Relaxed surfaces of Sc2SSe2 (Fddd)

Miller indices refer to the conventional cell with roughly a = 7.6 Å, b = 10.7 Å, c = 22.7 Å. A slab's termination, or an adsorbate's site, needn't be the most stable one. Unless it was free, the lattice is the bulk crystal's, which may come from another functional.

A (103) slab (16 S, 32 Sc and 32 Se atoms), relaxed in r2SCAN:
80
Lattice="10.4458 0 0 0 16.3308 0 0 0 23.3063" pbc="T T F"
Se 3.945 1.4 7.168
Se 1.278 9.566 7.168
S 9.181 7.032 7.308
S 6.487 15.198 7.308
Se 9.128 1.25 7.588
Se 6.549 4.102 7.563
Se 1.258 4.291 7.561
S 3.949 6.649 7.64
Se 6.541 9.416 7.588
Se 9.12 12.267 7.563
Se 3.965 12.456 7.561
S 1.274 14.815 7.64
Sc 6.501 1.318 7.708
Sc 6.684 6.837 7.725
Sc 1.241 6.934 7.749
Sc 9.168 9.483 7.708
Sc 8.985 15.002 7.725
Sc 3.982 15.099 7.749
Sc 3.851 4.055 7.763
Sc 1.371 12.22 7.763
Sc 1.255 4.059 10.212
S 3.915 4.198 10.222
Sc 3.924 6.788 10.206
Sc 3.968 12.225 10.212
S 1.308 12.363 10.222
Sc 1.299 14.953 10.206
Se 6.443 1.423 10.332
Sc 9.147 1.406 10.265
Sc 6.548 4.094 10.284
Se 1.253 6.774 10.346
Se 6.606 6.792 10.306
Sc 6.521 9.572 10.265
Se 9.226 9.588 10.332
Sc 9.12 12.26 10.284
Se 3.97 14.939 10.346
Se 9.063 14.957 10.306
Se 1.359 1.344 10.363
S 9.12 3.964 10.418
Se 3.864 9.509 10.363
S 6.549 12.13 10.418
S 9.12 1.433 12.889
Se 1.359 4.053 12.943
S 6.549 9.598 12.889
Se 3.864 12.219 12.943
Sc 6.548 1.303 13.022
Se 6.443 3.974 12.975
Sc 9.147 3.991 13.042
Se 3.97 6.788 12.961
Se 9.063 6.771 13
Sc 9.12 9.468 13.022
Se 9.226 12.14 12.975
Sc 6.521 12.156 13.042
Se 6.606 14.936 13
Se 1.253 14.954 12.961
S 3.915 1.199 13.084
Sc 1.255 1.338 13.094
Sc 1.299 6.775 13.1
S 1.308 9.365 13.084
Sc 3.968 9.503 13.094
Sc 3.924 14.94 13.1
Sc 3.851 1.342 15.543
Sc 1.371 9.508 15.543
Sc 6.501 4.079 15.598
Sc 3.982 6.629 15.557
Sc 8.985 6.726 15.581
Sc 9.168 12.245 15.598
Sc 1.241 14.794 15.557
Sc 6.684 14.891 15.581
Se 1.258 1.106 15.746
Se 6.549 1.295 15.744
Se 9.128 4.147 15.719
S 1.274 6.913 15.666
Se 3.965 9.272 15.746
Se 9.12 9.461 15.744
Se 6.541 12.312 15.719
S 3.949 15.079 15.666
S 6.487 6.53 15.999
S 9.181 14.696 15.999
Se 3.945 3.997 16.138
Se 1.278 12.162 16.138

A (010) slab (8 S, 16 Sc and 16 Se atoms), relaxed in r2SCAN:
40
Lattice="7.7638 0 0 -3.8819 11.4487 0 0 0 22.8544" pbc="T T F"
Se 6.667 1.037 7.178
Se -0.845 4.688 7.178
Se 3.012 1.049 7.408
Se 2.811 4.675 7.408
S -0.732 8.595 7.518
S 2.673 8.578 7.518
Sc 0.925 6.738 7.615
Sc 1.016 10.435 7.615
Sc 0.85 2.779 7.7
Sc 4.973 2.946 7.7
Sc -0.989 8.566 10.01
Sc 2.93 8.607 10.01
Sc 2.917 0.989 10.112
Sc 2.906 4.735 10.112
Se 4.81 6.694 10.061
Se -2.869 10.479 10.061
S 1.133 2.853 10.173
S 4.69 2.872 10.173
Se 1.008 6.694 10.199
Se 0.933 10.479 10.199
Se 6.831 0.97 12.655
Se -1.008 4.755 12.655
Sc 4.857 6.714 12.743
S -1.133 8.596 12.681
S 3.074 8.577 12.681
Sc -2.917 10.459 12.743
Se 2.869 0.97 12.793
Sc 4.834 2.842 12.844
Sc 0.989 2.882 12.844
Se 2.954 4.754 12.793
Sc 6.748 1.014 15.239
Sc -0.925 4.711 15.239
Sc 2.791 8.503 15.155
Sc -0.85 8.67 15.155
S 0.732 2.854 15.337
S 5.091 2.871 15.337
Se 4.953 6.774 15.446
Se -3.012 10.399 15.446
Se 0.845 6.761 15.676
Se 1.096 10.412 15.676

A (110) slab (16 S, 32 Sc and 32 Se atoms), relaxed in r2SCAN:
80
Lattice="6.5075 0 0 0 22.8973 0 0 0 27.3501" pbc="T T F"
Se 4.34 6.832 7.366
Se 1.086 16.065 7.366
Se 0.625 1.003 7.455
Se 3.879 21.894 7.455
S 3.644 2.975 7.609
S 0.39 19.922 7.609
Sc 4.889 1.089 8.771
Sc 1.635 21.808 8.771
Sc 4.606 4.79 8.932
Sc 1.353 18.107 8.932
Sc 1.698 2.626 9.135
Sc 4.952 20.271 9.135
Sc 4.8 8.369 9.217
Sc 1.547 14.528 9.217
S 5.914 2.993 10.277
S 2.661 19.904 10.277
Se 6.061 10.422 10.456
Se 2.807 12.475 10.456
Se 2.841 0.874 10.617
Se 6.064 6.621 10.589
Se 2.81 16.277 10.589
Se 6.095 22.024 10.617
Se 2.69 4.719 10.694
S 2.815 8.541 10.693
S 6.069 14.357 10.693
Se 5.944 18.178 10.694
Sc 4.02 2.772 12.031
Sc 0.766 20.125 12.031
Sc 0.605 8.539 12.149
Sc 3.892 10.449 12.075
Sc 0.639 12.449 12.075
Sc 3.859 14.358 12.149
Sc 3.904 6.681 12.174
Sc 0.65 16.217 12.174
S 4.933 8.621 13.521
S 1.679 14.276 13.521
Se 5.146 4.71 13.571
Se 1.718 10.471 13.612
Se 4.971 12.427 13.612
Se 1.893 18.187 13.571
Se 5.229 0.978 13.738
Se 1.976 21.919 13.738
S 2.014 2.827 13.829
Se 1.801 6.739 13.779
Se 5.054 16.159 13.779
S 5.268 20.07 13.829
Sc 6.342 2.91 15.201
Sc 3.043 4.768 15.176
Sc 6.297 18.129 15.176
Sc 3.088 19.988 15.201
Sc 3.055 1 15.275
Sc 2.927 8.676 15.319
Sc 6.181 14.221 15.319
Sc 6.308 21.897 15.275
S 4.132 2.908 16.657
Se 4.257 6.73 16.656
Se 4.106 10.575 16.733
Se 0.852 12.322 16.733
Se 1.003 16.167 16.656
S 0.878 19.989 16.657
Se 0.883 4.828 16.761
Se 4.137 18.069 16.761
Se 0.886 1.027 16.894
Se 4.14 21.871 16.894
S 1.033 8.456 17.073
S 4.286 14.442 17.073
Sc 2.147 3.08 18.133
Sc 5.4 19.817 18.133
Sc 5.249 8.822 18.215
Sc 1.995 14.075 18.215
Sc 2.341 6.658 18.418
Sc 5.594 16.239 18.418
Sc 2.058 10.36 18.579
Sc 5.312 12.538 18.579
S 3.303 8.474 19.741
S 0.05 14.424 19.741
Se 6.322 10.445 19.895
Se 3.068 12.452 19.895
Se 2.607 4.617 19.984
Se 5.861 18.281 19.984
